Relaxed structures: amorphous La54Hf28Al18 oxide

A learned potential made each cell by melting and quenching, and DFT then relaxed it at 0 K.

A cell of the glass, with its volume free (Al7Hf11La21O64), relaxed in r2SCAN+rVV10:
103
Lattice="11.5315 0 0 0 11.5315 0 0 0 11.5315" pbc="T T T"
O 8.963 4.211 0.071
O 3.2 7.121 0.118
O 9.661 10.446 0.14
O 0.957 4.999 0.407
Hf 8.214 6.139 0.383
Hf 11.161 0.877 0.481
La 2.144 9.187 0.475
O 3.534 4.026 0.623
O 4.513 0.906 0.816
O 11.494 8.386 0.84
O 6.935 7.601 0.971
Al 4.673 2.64 1.223
Hf 7.773 3.051 1.166
O 8.937 1.346 1.29
O 0.835 2.191 1.357
O 9.818 6.329 1.645
O 6.983 5.072 1.669
La 4.826 6.457 1.714
O 7.162 10.471 1.775
Hf 5.001 10.675 1.804
Hf 1.803 3.937 1.876
O 2.984 10.435 2.188
Hf 9.138 11.004 2.206
Al 10.662 7.764 2.263
O 6.025 2.695 2.442
O 11.153 11.447 2.409
O 3.268 2.618 2.694
O 4.976 8.711 2.678
O 9.586 9.039 2.834
O 8.674 3.727 2.936
O 2.87 5.465 2.923
La 1.898 0.719 3.144
Hf 10.162 5.038 3.297
La 7.295 8.357 3.314
O 0.528 4.265 3.509
Al 7.279 5.01 3.523
O 11.399 6.898 3.639
O 5.27 11.378 3.666
O 5.853 6.152 3.803
O 8.519 6.293 3.937
O 8.742 11.439 4.118
La 6.879 1.398 4.308
La 4.333 3.76 4.483
Hf 1.798 6.278 4.494
O 2.313 8.078 4.834
La 4.107 9.577 4.808
O 6.788 3.92 4.858
O 0.469 1.352 5.104
O 2.331 10.952 5.091
La 10.876 10.991 5.194
O 9.949 4.654 5.27
O 6.5 8.894 5.436
O 3.499 5.653 5.619
O 4.883 1.893 5.695
La 0.209 3.426 6.046
La 10.062 6.947 6.052
O 2.52 3.093 6.208
O 0.818 5.992 6.249
La 5.671 6.705 6.163
O 11.235 8.91 6.39
O 7.349 1.447 6.79
La 2.598 0.825 6.86
La 8.145 4.01 6.853
O 7.861 6.444 6.929
Al 5.642 1.515 7.219
O 4.144 8.231 7.209
La 7.183 10.136 7.345
O 9.58 11.065 7.269
La 1.818 8.173 7.378
O 4.992 11.404 7.493
O 5.773 4.803 7.642
O 10.254 2.92 7.712
La 3.289 4.583 7.762
O 0.728 10.804 7.779
Al 10.642 9.752 7.912
O 9.192 8.638 7.955
O 9.913 5.808 8.444
O 5.067 2.427 8.642
La 8.976 1.229 8.843
Hf 8.35 7.036 8.819
O 7.86 3.27 9.046
O 2.429 6.618 9.01
O 6.693 8.381 8.957
O 2.541 0.653 9.164
O 1.631 4.107 9.372
Al 1.403 10.821 9.44
O 11.307 9.335 9.541
O 7.116 11.295 9.501
Hf 6.107 4.043 9.599
La 4.449 7.896 9.58
O 2.62 9.492 9.642
La 10.833 4.127 9.853
La 4.631 0.395 9.988
O 4.467 5.247 9.963
O 7.25 5.811 10.12
O 10.566 1.861 10.432
Hf 2.546 5.343 10.712
O 9.148 7.764 10.748
Al 10.48 8.974 11.038
La 7.365 9.595 11.058
O 0.923 11.161 11.159
O 6.065 2.983 11.415
O 4.968 9.83 11.379

A cell of the glass, with its volume free (Al7Hf11La21O64), relaxed in r2SCAN+rVV10:
103
Lattice="11.5 0 0 0 11.5 0 0 0 11.5" pbc="T T T"
O 8.127 8.44 0.235
O 5.444 8.602 0.188
O 9.115 1.718 0.344
La 7.575 11.321 0.574
Al 1.476 2.723 0.801
O 8.276 4.574 0.824
O 6.685 2.023 0.886
O 1.501 4.525 0.927
La 4.064 5.382 1.181
La 3.327 9.662 1.329
O 2.635 7.326 1.377
La 11.109 9.943 1.476
Hf 4.758 2.036 1.578
O 11.447 2.221 1.554
O 6.22 6.331 1.586
Hf 6.837 8.262 1.816
Al 9.87 1.634 1.953
O 2.725 2.231 1.973
O 4.855 0.056 2.069
La 10.783 4.521 2.115
O 0.121 7.013 2.176
O 1.466 10.686 2.242
O 9.469 0.086 2.625
O 7.05 10.177 2.6
O 5.019 3.664 2.698
O 9.093 2.853 2.928
O 5.042 8.648 2.889
O 8.432 7.879 3.044
Al 1.755 7.149 3.091
La 7.317 4.941 3.178
O 3.116 5.916 3.537
O 9.525 5.493 3.721
O 10.822 9.316 3.692
O 2.61 8.558 3.83
Hf 10.304 7.293 3.885
Hf 5.241 10.577 3.874
La 2.79 3.535 4.035
O 0.497 3.841 4.146
La 8.694 10.021 4.28
Hf 4.385 7.377 4.395
O 0.686 6.92 4.629
O 3.627 11.492 4.622
La 8.067 1.799 4.72
O 6.101 6.441 4.681
La 1.358 10.505 4.691
O 6.519 11.485 5.026
O 7.194 3.819 5.298
O 5.218 9.058 5.425
O 4.331 3.026 5.606
O 9.461 7.888 5.686
O 0.526 1.247 5.784
Hf 11.485 3.323 5.999
O 8.932 0 6.099
O 9.646 2.457 6.267
Al 5.786 3.581 6.321
O 3.585 7.065 6.319
O 11.136 10.18 6.467
La 4.02 0.965 6.728
La 1.152 6.476 6.736
O 1.822 3.827 6.768
O 10.803 5.075 6.775
La 7.333 6.899 6.821
O 2.516 10.011 6.819
Al 10.22 8.792 7.005
Hf 10.617 0.608 7.094
Hf 4.115 8.933 7.125
O 6.373 2.045 7.173
O 5.947 4.953 7.406
La 7.293 11.172 7.783
O 8.749 9.184 7.928
La 8.165 3.33 8.043
O 4.961 10.581 8.004
O 11.23 7.823 8.093
O 11.366 2.599 8.247
O 2.438 1.149 8.33
O 5.8 7.956 8.311
La 4.067 5.894 8.462
O 8.357 5.817 8.631
O 9.013 1.11 8.676
Hf 1.881 2.996 8.759
O 3.932 3.479 8.823
O 11.28 11.445 8.94
O 3.344 8.304 8.986
La 10.608 5.148 9.099
La 1.844 10.41 9.143
O 1.604 5.246 9.193
Hf 5.164 9.394 9.911
La 9.806 8.959 10.033
O 6.82 10.547 10.019
Hf 10.447 1.443 10.138
O 6.837 3.349 10.082
O 9.466 3.359 10.122
Al 5.11 3.621 10.12
O 5.12 5.415 10.482
O 1.024 2.283 10.606
O 3.674 10.488 10.664
La 7.509 6.157 10.85
O 10.319 6.679 10.809
O 0.704 9.086 10.975
La 1.111 6.823 11.218
O 9.932 11.046 11.16
Al 7.979 3.049 11.459
O 4.208 3.079 11.492

A cell of the glass, with its volume free (Al7Hf11La21O64), relaxed in r2SCAN+rVV10:
103
Lattice="11.396 0 0 0 11.396 0 0 0 11.396" pbc="T T T"
O 0.643 3.526 0.074
O 11.341 10.901 0.068
Al 8.971 8.105 0.187
O 5.208 7.585 0.278
Al 9.698 0.142 0.423
O 10.274 1.858 0.355
Hf 3.18 7.243 0.435
O 3.25 3.063 0.541
O 9.006 9.796 0.532
O 2.472 9.167 0.584
La 1.504 1.075 0.817
O 1.886 5.681 0.792
La 8.034 2.783 0.904
O 9.613 4.813 1.03
La 6.834 10.701 1.015
O 5.935 1.425 1.09
O 6.357 5.167 1.632
O 8.463 7.587 1.778
Hf 0.193 4.607 1.855
O 8.827 0.46 2.042
Al 9.196 6.081 2.216
O 4.889 9.933 2.183
La 3.845 4.534 2.327
Al 3.147 9.589 2.282
O 3.374 7.589 2.422
O 2.747 11.389 2.425
O 10.899 6.342 2.643
La 5.954 7.808 2.705
La 9.751 9.582 3.053
O 7.885 3.006 3.22
O 11.037 3.277 3.237
O 11.283 0.09 3.305
O 1.755 4.827 3.324
O 7.423 9.568 3.304
La 4.775 1.016 3.405
O 5.102 3.244 3.632
O 8.277 5.804 3.666
Hf 6.718 4.491 3.892
O 5.162 5.931 3.889
La 1.328 7.23 3.943
O 2.256 9.509 3.902
O 2.204 2.043 3.964
Hf 1.58 0.115 4.223
La 9.39 1.581 4.194
Hf 1.061 3.509 4.838
O 10.762 8.226 4.893
O 6.505 0.553 5.029
O 5.443 8.77 5.12
O 9.117 10.678 5.066
Hf 7.171 9.954 5.303
O 3.86 0.361 5.632
O 0.148 5.286 5.581
La 9.307 6.241 5.729
O 6.851 5.059 5.821
O 2.739 7.312 5.809
O 0.013 2.083 5.937
La 5.091 6.623 6.05
O 1.15 10.838 6.088
O 8.095 8.315 6.222
La 3.318 9.532 6.308
O 8.867 3.166 6.467
O 2.287 3.681 6.455
La 10.432 9.656 6.791
Hf 5.572 0.95 6.862
O 5.082 2.969 7.026
O 6.718 10.564 7.274
La 1.38 6.155 7.358
Al 3.634 3.783 7.528
Hf 10.225 2.28 7.563
O 9.489 0.511 7.736
O 3.706 5.518 7.829
La 2.067 0.942 7.866
La 7.235 3.994 8.006
O 8.628 6.006 7.957
O 4.683 8.186 8.082
O 11.204 7.647 8.181
O 4.311 0.318 8.294
O 6.815 1.588 8.44
La 7.259 8.119 8.46
O 2.013 10.094 8.516
O 9.035 9.559 8.9
O 5.959 6.129 9.02
Hf 7.887 11.283 8.97
O 0.335 1.875 9.092
O 3.188 3.113 9.105
Al 4.235 6.681 9.066
O 9.656 3.445 9.297
O 0.921 5.01 9.308
La 10.106 5.88 9.693
O 2.793 7.552 9.808
La 4.017 9.887 9.879
La 0.55 9.116 10.128
O 6.38 10.251 10.053
La 4.91 1.933 10.394
Al 10.868 2.711 10.374
O 6.693 3.887 10.516
Hf 2.336 4.323 10.561
O 7.915 7.023 10.637
O 3.106 0.479 10.712
O 4.092 5.514 10.721
O 8.297 0.673 10.756
Hf 6.269 5.79 11.075
O 10.583 7.581 11.185

A cell of the glass, with its volume free (Al7Hf11La21O64), relaxed in r2SCAN+rVV10:
103
Lattice="11.3694 0 0 0 11.3694 0 0 0 11.3694" pbc="T T T"
La 6.835 0.308 0.12
O 3.328 0.457 0.076
O 5.25 9.816 0.126
Al 8.803 2.65 0.195
La 8.84 6.373 0.168
O 6.476 7 0.17
O 8.326 9.527 0.221
O 8.954 1.247 1.236
Hf 6.622 8.706 1.221
O 8.906 4.021 1.33
O 5.532 4.269 1.298
La 4.295 6.231 1.486
La 3.542 2.494 1.598
O 2.305 7.692 1.6
La 3.374 9.842 1.608
O 1.094 11.182 1.602
O 5.754 1.624 1.865
La 11.338 3.95 1.878
O 10.975 6.436 1.922
La 10.143 10.625 1.924
O 2.398 4.88 2.513
O 8.001 7.906 2.51
O 5.113 8.147 2.516
O 6.628 10.517 2.464
La 7.104 3.294 2.835
O 3.709 0.572 2.993
O 1.648 2.328 3.078
Al 5.574 0.404 3.25
La 1.348 7.515 3.623
O 10.72 8.819 3.592
Hf 1.65 0.38 3.768
La 9.468 6.784 3.816
O 2.303 9.747 3.912
O 11.026 0.208 3.954
O 11.302 4.393 4.069
O 6.891 5.392 4.126
O 6.484 1.546 4.35
Hf 2.033 3.975 4.406
La 6.844 9.111 4.484
O 4.059 3.795 4.696
O 5.113 10.772 4.754
O 8.256 3.137 5.194
O 3.155 7.665 5.299
Al 7.708 4.792 5.545
O 1.83 5.578 5.584
La 4.809 5.958 5.559
O 8.697 8.199 5.634
O 8.054 11.05 5.634
O 2.506 0.289 5.654
La 10.253 10.011 5.675
Al 7.761 1.463 5.784
O 1.392 2.619 5.821
O 9.261 5.501 5.823
Hf 3.666 9.681 5.796
La 4.608 1.715 5.915
La 10.581 3.468 6.147
O 5.436 8.52 6.208
O 0.093 7.709 6.718
O 6.684 5.122 6.918
Hf 2.001 7.08 6.973
O 6.55 1.713 7.087
O 9.128 1.677 7.158
O 2.342 9.103 7.215
O 0.156 11.336 7.268
Hf 1.76 1.238 7.362
O 4.289 10.976 7.451
O 3.766 5.895 7.705
La 9.41 6.964 7.697
O 3.299 2.656 7.837
La 6.662 10.507 7.777
O 10.376 4.666 8.146
O 9.764 9.885 8.215
O 0.262 2.176 8.371
La 7.659 3.461 8.533
Hf 10.013 0.672 8.678
La 0.651 9.473 8.809
O 7.644 8.515 8.929
Hf 3.532 4.236 9.008
O 1.755 7.334 9.016
La 6.03 6.833 9.122
O 4.586 8.807 9.07
O 2.131 0.231 9.159
O 5.621 4.458 9.43
O 8.145 5.676 9.482
O 5.636 0.38 9.551
Hf 11.338 3.755 9.632
O 1.713 4.692 9.57
Hf 3.986 10.738 9.635
O 8.315 11.273 9.561
Al 3.253 7.94 9.773
Al 8.907 9.436 9.839
O 9.602 2.502 9.997
O 10.245 8.057 10.198
O 11.028 11.17 10.384
O 3.752 6.494 10.618
O 2.47 9.303 10.619
O 3.937 3.232 10.776
O 7.137 2.774 10.904
Al 5.63 3.679 11.015
Hf 1.337 0.656 11.092
O 10.81 5.042 11.071
La 0.943 6.79 11.248
O 0.885 2.537 11.366

A cell of the glass, with its volume free (Al7Hf10La21O62), relaxed in r2SCAN+rVV10:
100
Lattice="11.4445 0 0 0 11.4445 0 0 0 11.4445" pbc="T T T"
O 2.307 1.413 0.014
O 1.061 9.405 0.117
Hf 4.071 2.289 0.716
Al 11.101 2.056 0.94
O 8.909 7.501 0.953
O 0.583 3.565 1.119
O 3.055 4.109 1.18
La 10.371 5.41 1.234
La 2.618 10.845 1.208
Al 4.761 8.521 1.424
O 0.06 0.459 1.53
O 5.656 3.275 1.528
Hf 7.728 3.257 1.501
O 3.4 7.317 1.55
O 6.31 7.677 1.536
La 10.231 9.593 1.455
O 8.168 10.761 1.499
O 9.633 2.784 1.569
La 4.955 5.499 1.863
O 7.809 5.176 2.063
Al 1.753 4.158 2.449
O 4.386 9.758 2.56
O 4.235 1.478 2.67
O 0.69 5.602 2.943
Hf 7.909 7.23 3.006
O 7.276 2.226 3.192
O 9.887 7.089 3.298
Al 5.493 2.566 3.38
O 1.896 10.537 3.379
O 1.465 2.711 3.523
O 10.162 10.397 3.596
La 7.781 11.252 3.648
La 2.613 7.987 3.766
O 5.555 4.278 3.895
O 2.931 4.709 3.856
La 0.219 0.647 3.961
O 4.766 6.962 4.036
O 7.784 8.911 4.035
La 4.009 11.266 4.492
Hf 11.064 6.171 4.638
O 9.982 4.278 4.697
O 7.442 6.384 4.731
Al 1.914 3.576 5
O 5.406 1.978 5.104
La 7.612 4.221 5.209
Hf 4.366 5.378 5.195
O 0.54 7.902 5.185
O 6.087 10.68 5.332
O 3.626 9.209 5.494
O 9.007 0.259 5.617
O 0.979 4.916 5.696
La 6.059 8.384 5.838
La 9.931 9.524 5.759
O 0.717 2.399 6.017
O 3.062 6.617 6.221
O 0.806 11.037 6.23
O 3.244 3.755 6.274
Al 4.406 2.418 6.456
Hf 10.701 3.869 6.542
O 3.225 1.069 6.559
O 5.748 4.988 6.618
O 10.279 5.946 6.655
Al 1.47 1.072 6.919
La 7.169 0.527 7.038
La 1.968 9.026 7.055
O 8.941 3.219 7.239
O 7.951 9.476 7.154
Hf 1.951 5.569 7.487
O 5.377 2.362 7.894
O 5.131 7.872 8.071
O 10.628 9.432 8.221
O 0.343 4.337 8.309
O 1.262 7.19 8.391
O 1.459 1.266 8.641
O 5.635 10.989 8.68
O 8.403 0.249 9.021
La 5.285 4.669 8.979
La 10.477 6.392 9.023
Hf 8.785 9.555 8.992
O 3.045 5.241 9.102
O 2.963 9.884 9.057
La 3.831 0.953 9.188
O 8.572 7.558 9.444
Hf 4.957 9.275 9.355
La 9.127 2.795 9.608
La 0.242 11.114 9.958
O 4.098 3.071 10.275
La 1.59 3.598 10.402
O 6.848 9.149 10.355
O 9.331 4.885 10.524
O 10.995 1.924 10.614
O 9.721 10.187 10.718
La 2.219 7.537 10.758
O 6.065 5.88 10.854
O 0.521 6.06 11
La 7.121 0.033 11.11
O 7.476 2.401 11.126
Hf 7.407 7.324 11.092
O 4.256 8.985 11.257
O 4.829 0.545 11.409

A cell of the glass, with its volume free (Al7Hf11La21O64), relaxed in r2SCAN+rVV10:
103
Lattice="11.5073 0 0 0 11.5073 0 0 0 11.5073" pbc="T T T"
O 9.079 6.989 0.163
O 7.25 0.395 0.342
O 4.087 5.051 0.342
O 6.676 2.97 0.465
O 1.106 3.966 0.599
O 4.245 11.361 0.594
O 11.227 1.428 0.845
O 0.509 7.046 0.838
La 7.712 9.573 0.796
O 9.979 10.012 0.847
Al 1.296 8.65 0.898
La 2.268 1.687 1.007
O 9.318 4.27 1.072
O 6.871 5.759 1.108
O 2.988 8.352 1.238
Hf 5.597 4.175 1.597
O 4.42 2.499 1.721
La 2.496 5.949 1.713
O 0.816 10.142 1.736
La 8.419 1.968 1.82
La 10.056 6.379 2.286
O 6.079 8.898 2.449
O 8.915 8.438 2.716
La 4.077 9.991 2.737
Hf 10.514 9.762 2.877
O 2.778 0.766 3.02
O 4.663 5.437 3.005
O 9.297 11.383 3.132
La 6.648 6.938 3.245
O 5.986 0.083 3.294
O 6.639 3.399 3.266
O 0.178 7.924 3.384
O 9.696 2.921 3.627
O 2.008 5.213 3.912
La 4.88 1.798 4.041
O 8.541 6.086 4.233
O 3.271 7.698 4.256
O 0.461 10.778 4.338
Al 1.881 0.347 4.447
La 7.491 10.447 4.636
Hf 3.852 5.285 4.843
Hf 1.291 7.142 4.86
La 10.382 1.204 4.951
La 8.288 3.88 5.034
O 9.84 9.445 5.064
O 3.188 10.972 5.153
O 1.239 1.748 5.258
O 5.421 9.394 5.307
O 8.047 1.146 5.452
O 11.327 5.888 5.454
O 5.377 6.502 5.555
Al 4.417 8.01 5.57
O 4.231 3.569 5.655
Al 11.405 9.869 5.755
La 1.042 3.92 6.109
La 9.636 7.221 6.241
O 2.578 6.051 6.299
O 0.693 8.427 6.256
O 5.611 0.637 6.573
O 10.466 2.958 6.624
Hf 4.279 10.581 6.778
O 11.032 11.111 6.939
Al 7.263 1.261 7.016
O 8.618 5.336 7.049
O 3.59 8.549 7.025
O 6.931 3.004 7.238
O 7.766 10.048 7.173
La 6.376 5.35 7.666
O 3.069 0.192 7.968
O 2.274 3.038 7.952
La 4.479 2.23 8.122
Hf 2.896 6.938 8.194
Hf 9.512 10.492 8.214
O 8.502 0.975 8.277
O 9.885 8.524 8.338
La 0.937 1.053 8.413
O 6.423 7.46 8.39
La 9.22 3.459 8.566
O 5.077 10.229 8.627
O 4.12 5.426 8.702
O 1.23 6.172 8.943
Hf 6.74 9.316 8.87
O 6.23 1.292 9.624
O 0.133 2.928 9.642
O 10.721 11.321 9.606
O 3.488 7.832 9.844
O 7.274 5.124 9.909
O 8.184 10.46 9.865
La 2.256 4.211 9.975
Al 7.929 0.801 10.114
La 10.892 7.268 10.143
O 9.987 4.924 10.254
La 3.381 10.09 10.318
O 3.829 2.329 10.453
O 1.701 0.323 10.682
O 9.076 2.096 10.716
La 5.438 6.654 10.652
O 6.136 8.839 10.768
O 0.906 9.23 10.769
Al 8.408 5.333 11.312
Hf 10.772 3.247 11.419
Hf 11.433 11.055 11.427
Hf 5.422 1.443 11.491
